Relaxed structures from a DFT study of Ir(acac)(CO)2 adsorbed on Si-terminated IrSi(011) (axes b < a < c)

They can include metastable forms and reference structures, such as a clean host or a free molecule. Learned potentials proposed many of the starting structures, and made any amorphous part.

A slab (C7H7Ir49O4Si48), relaxed in rev-vdW-DF2 with the first 48 atoms held:
115
Lattice="13.176 0 0 -5.5698 11.9409 0 0 0 25" pbc="T T F"
Si 6.923 2.416 6
Si -0.296 2.818 6
Si 2.237 5.401 6
Si 8.194 5.803 6
Si -2.449 8.386 6
Si 3.507 8.788 6
Si 6.04 11.371 6
Si -1.179 11.774 6
Ir 0.398 0.6 6.788
Ir 4.62 2.107 6.788
Ir 8.888 3.585 6.788
Ir -0.066 5.092 6.788
Ir 4.201 6.571 6.788
Ir 8.423 8.078 6.788
Ir -0.485 9.556 6.788
Ir 3.737 11.063 6.788
Ir 6.696 0.194 7.05
Ir 10.963 1.672 7.05
Ir 2.009 3.179 7.05
Ir 6.277 4.657 7.05
Ir -2.677 6.164 7.05
Ir 1.59 7.643 7.05
Ir 5.812 9.15 7.05
Ir -3.096 10.628 7.05
Si 2.703 0.961 7.837
Si 8.66 1.364 7.837
Si 11.193 3.947 7.837
Si 3.973 4.349 7.837
Si 6.506 6.932 7.837
Si -0.713 7.334 7.837
Si 1.82 9.917 7.837
Si 7.777 10.319 7.837
Si 12.434 0.724 8.916
Si 5.215 1.126 8.916
Si 7.747 3.709 8.916
Si 0.528 4.111 8.916
Si 3.061 6.694 8.916
Si 9.018 7.096 8.916
Si -1.625 9.68 8.916
Si 4.331 10.082 8.916
Ir 10.131 0.415 9.704
Ir 1.222 1.894 9.704
Ir 5.444 3.401 9.704
Ir 9.712 4.879 9.704
Ir 0.758 6.386 9.704
Ir 5.025 7.864 9.704
Ir -3.929 9.371 9.704
Ir 0.339 10.849 9.704
Ir 7.522 1.511 9.909
Ir -1.373 2.977 9.9
Ir 2.831 4.479 9.91
Ir 7.107 5.942 9.897
Ir -1.85 7.472 9.912
Ir 6.637 10.46 9.914
Ir -2.26 11.927 9.901
Ir 2.443 8.982 9.971
Si 3.503 2.264 10.739
Si 9.51 2.649 10.72
Si -1.176 5.252 10.736
Si 4.807 5.621 10.73
Si 7.325 8.24 10.664
Si 0.123 8.621 10.734
Si 2.616 11.257 10.733
Si -4.545 11.599 10.719
Si 0.09 2.101 11.883
Si 6.101 2.425 11.874
Si 8.59 5.068 11.861
Si 1.44 5.428 11.888
Si 3.877 7.99 11.857
Si -3.272 8.449 11.912
Si -0.807 11.05 11.881
Si 5.201 11.421 11.852
Ir 10.944 1.815 12.535
Ir 6.263 4.775 12.53
Ir 5.902 9.158 12.494
Ir 6.856 0.213 12.57
Ir 2.137 3.213 12.598
Ir -2.55 6.218 12.571
Ir 1.568 7.77 12.561
Ir -3.124 10.766 12.554
Ir 7.972 7.246 12.654
Ir 7.432 11.761 12.732
Ir 4.173 1.288 12.783
Ir 8.333 2.85 12.768
Ir -0.515 4.286 12.787
Ir 3.683 5.814 12.8
Ir -1.033 8.811 12.794
Ir 3.31 10.173 12.845
Si 1.806 0.98 13.412
Si 4.397 3.569 13.41
Si 10.329 3.992 13.408
Si -0.298 6.566 13.405
Si 0.932 9.973 13.442
Si 9.019 0.702 13.489
Si 5.695 6.952 13.501
Si 8.118 9.524 13.516
C 4.034 10.721 14.637
Ir 4.985 9.206 15.124
O 3.859 11.932 15.078
H 7.058 4.756 15.194
O 6.062 7.248 15.274
O 8.203 9.515 15.251
C 7.079 6.719 15.969
C 6.977 5.257 16.186
C 8.594 8.758 16.238
C 8.137 7.456 16.494
H -2.647 9.595 16.459
H 5.984 4.99 16.578
H 7.768 4.876 16.841
C 4.579 9.316 16.922
C -3.527 9.377 17.09
H 8.729 6.913 17.232
H -3.888 10.349 17.463
H -3.235 8.744 17.935
O 4.335 9.422 18.053

A slab (C7H7Ir49O4Si48), relaxed in rev-vdW-DF2 with the first 48 atoms held:
115
Lattice="13.176 0 0 -5.5698 11.9409 0 0 0 25" pbc="T T F"
Si 6.923 2.416 6
Si -0.296 2.818 6
Si 2.237 5.401 6
Si 8.194 5.803 6
Si -2.449 8.386 6
Si 3.507 8.788 6
Si 6.04 11.371 6
Si -1.179 11.774 6
Ir 0.398 0.6 6.788
Ir 4.62 2.107 6.788
Ir 8.888 3.585 6.788
Ir -0.066 5.092 6.788
Ir 4.201 6.571 6.788
Ir 8.423 8.078 6.788
Ir -0.485 9.556 6.788
Ir 3.737 11.063 6.788
Ir 6.696 0.194 7.05
Ir 10.963 1.672 7.05
Ir 2.009 3.179 7.05
Ir 6.277 4.657 7.05
Ir -2.677 6.164 7.05
Ir 1.59 7.643 7.05
Ir 5.812 9.15 7.05
Ir -3.096 10.628 7.05
Si 2.703 0.961 7.837
Si 8.66 1.364 7.837
Si 11.193 3.947 7.837
Si 3.973 4.349 7.837
Si 6.506 6.932 7.837
Si -0.713 7.334 7.837
Si 1.82 9.917 7.837
Si 7.777 10.319 7.837
Si 12.434 0.724 8.916
Si 5.215 1.126 8.916
Si 7.747 3.709 8.916
Si 0.528 4.111 8.916
Si 3.061 6.694 8.916
Si 9.018 7.096 8.916
Si -1.625 9.68 8.916
Si 4.331 10.082 8.916
Ir 10.131 0.415 9.704
Ir 1.222 1.894 9.704
Ir 5.444 3.401 9.704
Ir 9.712 4.879 9.704
Ir 0.758 6.386 9.704
Ir 5.025 7.864 9.704
Ir -3.929 9.371 9.704
Ir 0.339 10.849 9.704
Ir 3.317 0.012 9.933
Ir -1.363 2.98 9.897
Ir 2.83 4.48 9.909
Ir 7.115 5.965 9.934
Ir -1.851 7.467 9.915
Ir 2.423 8.944 9.906
Ir 6.638 10.46 9.912
Ir 7.54 1.527 9.962
Si 9.554 2.65 10.703
Si 4.803 5.644 10.71
Si 7.312 8.251 10.73
Si 0.125 8.622 10.732
Si 2.619 11.235 10.728
Si -4.555 11.609 10.733
Si 3.481 2.273 10.772
Si -1.183 5.252 10.755
Si 6.036 2.389 11.802
Si 8.606 5.073 11.844
Si 0.067 2.108 11.889
Si 1.413 5.435 11.885
Si 3.901 8.07 11.87
Si -3.241 8.435 11.882
Si -0.783 11.06 11.897
Si 5.215 11.443 11.903
Ir 6.276 4.754 12.493
Ir 6.826 0.205 12.619
Ir 10.907 1.854 12.568
Ir 2.13 3.226 12.608
Ir -2.562 6.199 12.603
Ir 1.586 7.776 12.556
Ir 5.954 9.203 12.571
Ir -3.096 10.788 12.584
Ir 3.305 10.245 12.719
Ir 8.232 2.735 12.771
Ir -0.52 4.293 12.816
Ir 3.663 5.821 12.763
Ir 7.987 7.27 12.767
Ir -1.018 8.808 12.792
Ir 7.458 11.802 12.781
Ir 4.205 1.308 12.863
Si 1.823 1.024 13.442
Si -0.3 6.575 13.412
Si 5.652 6.972 13.377
Si 8.202 9.556 13.399
Si 0.978 9.957 13.423
Si 4.315 3.651 13.499
Si 10.355 3.99 13.535
Si 9.127 0.55 13.615
C 8.2 3.529 14.552
Ir 6.262 3.027 14.732
O 9.189 4.098 15.094
O 9.327 0.342 15.31
H 4.622 9.763 15.408
H -0.889 11.823 15.474
O 7.005 1.421 15.924
C 5.53 3.993 16.123
C 3.305 11.286 16.076
C 6.59 0.289 16.295
C 4.312 10.229 16.364
C 5.133 0.017 16.476
C 2.005 11.214 16.531
H 5.218 10.692 16.786
H 4.637 0.884 16.935
O 5.142 4.659 16.99
H 3.932 9.458 17.043
H 1.711 10.326 17.092
H -0.622 11.049 17.062

A slab (C7H7Ir49O4Si48), relaxed in rev-vdW-DF2 with the first 48 atoms held:
115
Lattice="13.176 0 0 -5.5698 11.9409 0 0 0 25" pbc="T T F"
Si 6.923 2.416 6
Si -0.296 2.818 6
Si 2.237 5.401 6
Si 8.194 5.803 6
Si -2.449 8.386 6
Si 3.507 8.788 6
Si 6.04 11.371 6
Si -1.179 11.774 6
Ir 0.398 0.6 6.788
Ir 4.62 2.107 6.788
Ir 8.888 3.585 6.788
Ir -0.066 5.092 6.788
Ir 4.201 6.571 6.788
Ir 8.423 8.078 6.788
Ir -0.485 9.556 6.788
Ir 3.737 11.063 6.788
Ir 6.696 0.194 7.05
Ir 10.963 1.672 7.05
Ir 2.009 3.179 7.05
Ir 6.277 4.657 7.05
Ir -2.677 6.164 7.05
Ir 1.59 7.643 7.05
Ir 5.812 9.15 7.05
Ir -3.096 10.628 7.05
Si 2.703 0.961 7.837
Si 8.66 1.364 7.837
Si 11.193 3.947 7.837
Si 3.973 4.349 7.837
Si 6.506 6.932 7.837
Si -0.713 7.334 7.837
Si 1.82 9.917 7.837
Si 7.777 10.319 7.837
Si 12.434 0.724 8.916
Si 5.215 1.126 8.916
Si 7.747 3.709 8.916
Si 0.528 4.111 8.916
Si 3.061 6.694 8.916
Si 9.018 7.096 8.916
Si -1.625 9.68 8.916
Si 4.331 10.082 8.916
Ir 10.131 0.415 9.704
Ir 1.222 1.894 9.704
Ir 5.444 3.401 9.704
Ir 9.712 4.879 9.704
Ir 0.758 6.386 9.704
Ir 5.025 7.864 9.704
Ir -3.929 9.371 9.704
Ir 0.339 10.849 9.704
Ir 7.522 1.511 9.909
Ir -1.373 2.976 9.9
Ir 2.831 4.479 9.91
Ir 7.106 5.942 9.897
Ir -1.85 7.472 9.911
Ir 6.637 10.46 9.914
Ir -2.26 11.926 9.901
Ir 2.443 8.982 9.971
Si 3.503 2.264 10.739
Si 9.509 2.649 10.72
Si -1.176 5.252 10.736
Si 4.807 5.621 10.73
Si 7.324 8.24 10.662
Si 0.123 8.621 10.734
Si 2.616 11.257 10.733
Si -4.546 11.599 10.719
Si 0.089 2.1 11.883
Si 6.101 2.425 11.875
Si 8.589 5.067 11.861
Si 1.44 5.428 11.888
Si 3.876 7.99 11.857
Si -3.272 8.449 11.912
Si -0.807 11.05 11.881
Si 5.201 11.421 11.852
Ir 10.944 1.815 12.535
Ir 6.263 4.775 12.531
Ir 5.902 9.157 12.493
Ir 6.856 0.213 12.571
Ir 2.137 3.213 12.597
Ir -2.551 6.217 12.57
Ir 1.567 7.77 12.561
Ir -3.123 10.766 12.553
Ir 7.972 7.245 12.651
Ir 7.433 11.761 12.733
Ir 4.173 1.288 12.782
Ir 8.333 2.849 12.768
Ir -0.515 4.286 12.787
Ir 3.683 5.815 12.8
Ir -1.033 8.811 12.794
Ir 3.311 10.173 12.845
Si 1.806 0.98 13.411
Si 4.397 3.568 13.409
Si 10.329 3.992 13.408
Si -0.299 6.566 13.404
Si 0.932 9.973 13.443
Si 9.02 0.701 13.49
Si 5.696 6.952 13.502
Si 8.119 9.524 13.514
C 4.035 10.719 14.637
Ir 4.988 9.206 15.124
O 3.86 11.93 15.078
H 7.018 4.742 15.211
O 8.21 9.492 15.247
O 6.063 7.247 15.277
C 7.073 6.708 15.972
C 6.947 5.25 16.201
C 8.632 8.717 16.209
H -2.578 9.495 16.333
C 8.155 7.425 16.476
H 5.949 5.003 16.596
H 7.731 4.859 16.858
C 4.578 9.317 16.922
C -3.43 9.302 17.01
H 8.754 6.87 17.199
H -3.741 10.282 17.404
H -3.113 8.655 17.835
O 4.328 9.422 18.052

A slab (C7H7Ir49O4Si48), relaxed in rev-vdW-DF2 with the first 48 atoms held:
115
Lattice="13.176 0 0 -5.5698 11.9409 0 0 0 25" pbc="T T F"
Si 6.923 2.416 6
Si -0.296 2.818 6
Si 2.237 5.401 6
Si 8.194 5.803 6
Si -2.449 8.386 6
Si 3.507 8.788 6
Si 6.04 11.371 6
Si -1.179 11.774 6
Ir 0.398 0.6 6.788
Ir 4.62 2.107 6.788
Ir 8.888 3.585 6.788
Ir -0.066 5.092 6.788
Ir 4.201 6.571 6.788
Ir 8.423 8.078 6.788
Ir -0.485 9.556 6.788
Ir 3.737 11.063 6.788
Ir 6.696 0.194 7.05
Ir 10.963 1.672 7.05
Ir 2.009 3.179 7.05
Ir 6.277 4.657 7.05
Ir -2.677 6.164 7.05
Ir 1.59 7.643 7.05
Ir 5.812 9.15 7.05
Ir -3.096 10.628 7.05
Si 2.703 0.961 7.837
Si 8.66 1.364 7.837
Si 11.193 3.947 7.837
Si 3.973 4.349 7.837
Si 6.506 6.932 7.837
Si -0.713 7.334 7.837
Si 1.82 9.917 7.837
Si 7.777 10.319 7.837
Si 12.434 0.724 8.916
Si 5.215 1.126 8.916
Si 7.747 3.709 8.916
Si 0.528 4.111 8.916
Si 3.061 6.694 8.916
Si 9.018 7.096 8.916
Si -1.625 9.68 8.916
Si 4.331 10.082 8.916
Ir 10.131 0.415 9.704
Ir 1.222 1.894 9.704
Ir 5.444 3.401 9.704
Ir 9.712 4.879 9.704
Ir 0.758 6.386 9.704
Ir 5.025 7.864 9.704
Ir -3.929 9.371 9.704
Ir 0.339 10.849 9.704
Ir 7.512 1.484 9.905
Ir -1.374 2.969 9.903
Ir 2.845 4.503 9.95
Ir 7.129 5.966 9.899
Ir -1.856 7.469 9.895
Ir 2.429 8.945 9.903
Ir 6.64 10.454 9.922
Ir -2.258 11.937 9.917
Si 9.504 2.647 10.703
Si -1.194 5.253 10.719
Si 4.843 5.653 10.665
Si 7.308 8.243 10.736
Si 0.121 8.624 10.728
Si 2.633 11.213 10.749
Si -4.547 11.601 10.735
Si 3.501 2.267 10.763
Si 0.097 2.095 11.881
Si 6.104 2.434 11.872
Si 8.6 5.064 11.88
Si 1.365 5.418 11.865
Si 3.905 8.054 11.905
Si -3.231 8.448 11.865
Si -0.783 11.072 11.885
Si 5.245 11.406 11.885
Ir 6.231 4.799 12.449
Ir 10.948 1.819 12.531
Ir -2.539 6.219 12.542
Ir 1.558 7.786 12.532
Ir 6.851 0.242 12.601
Ir 2.141 3.214 12.615
Ir 5.953 9.179 12.617
Ir -3.091 10.778 12.591
Ir 8.35 2.842 12.712
Ir 3.554 5.767 12.705
Ir 4.195 1.312 12.822
Ir -0.541 4.268 12.759
Ir 8.02 7.268 12.759
Ir -1.014 8.827 12.796
Ir 3.32 10.256 12.808
Ir 7.474 11.788 12.785
Si 9.102 0.62 13.419
Si 1.837 1.014 13.425
Si -0.327 6.562 13.415
Si 8.21 9.551 13.415
Si 0.971 9.97 13.407
Si 4.413 3.57 13.524
Si 5.748 6.972 13.478
Si 10.313 4.004 13.568
C 3.79 5.982 14.774
Ir 5.592 5.183 15.119
O 10.235 4.033 15.281
O 7.416 4.024 15.5
O 2.919 6.391 15.482
H 11.923 1.991 15.64
H 6.032 1.601 15.654
C 7.585 2.95 16.146
C 10.11 2.981 16.091
C 11.405 2.389 16.533
C 8.897 2.461 16.475
C 6.403 2.125 16.558
H 5.586 2.77 16.912
H -1.126 3.179 16.947
C 5.407 5.593 16.937
H 8.931 1.586 17.123
H 6.654 1.373 17.315
H 11.272 1.586 17.266
O 5.314 5.847 18.061
